Computed properties of BeIn2SnP4 (I-42m)

This crystal was built from BeIn2SnAs4 (I-42m; itself a constructed crystal) by replacing As by P.

Method
HSE06: hybrid DFT (VASP), gave the structure
r2SCAN: meta-GGA DFT (VASP), relaxed for itself
PET-MAD-S 1.6: machine-learned potential, relaxed for itself
TASK: meta-GGA DFT (GPAW), at the HSE06 geometry

Computing times, on virtual CPUs of a shared Intel Xeon server
Method | k-points | One run
HSE06 (VASP) | 2×2×2 | not given
r2SCAN (VASP) | 6×6×6 | not given
TASK (GPAW) | 6×6×6 | 5.4 min on 2 CPUs
HSEsol (VASP) | 4×4×4 | not given
PET-MAD-S 1.6 | n/a | under 1 s on 1 CPU
One run is the wall time to compute the 8-atom cell from scratch, at fixed geometry with those k-points, plus any analysis of its bands, orbitals and charges, which differs between methods. Semilocal runs correct the energies, forces and stresses of HSE06 (VASP) for a coarse k-mesh, and a single run's time leaves them out.

The formation energy's elemental references include orthorhombic P. TASK is a meta-GGA for band gaps, whose exchange depends strongly on the kinetic energy density, with LDA correlation. The HSE06 k-mesh is coarse, which can put its gap about 0.1 eV off.

Properties
Property | Method and value
Band gap (eV) | HSE06 gives 1.76, r2SCAN gives 1.27, TASK gives 1.66
Formation energy (eV/atom) | HSE06 gives −0.281, r2SCAN gives −0.306, PET-MAD-S 1.6 gives −0.314
Volume per atom (Å³) | HSE06 gives 22.52, r2SCAN gives 22.69, PET-MAD-S 1.6 gives 22.76
Bulk modulus (GPa) | PET-MAD-S 1.6 gives 70
Harmonic-mean electron mass (m_e) | TASK gives 0.273
Harmonic-mean hole mass (m_e) | r2SCAN gives 0.22, TASK gives 0.24

In HSE06 the valence edge is mainly P p; the conduction edge is mainly Sn s, P s and P p.

Stability
At 0 K, PET-MAD-S 1.6 finds no imaginary vibration in a supercell of 64 atoms.

Structure
The crystal is tetragonal, I-42m (No. 121), with a = 5.618 Å, c = 11.419 Å. Its sites are Be 2a (0, 0, 0); P 8i (0.274, 0.274, 0.3865); In 4d (0, 1/2, 1/4); Sn 2b (0, 0, 1/2). Be has 4 P at 2.21 Å; In has 4 P at 2.53 Å; Sn has 4 P at 2.53 Å.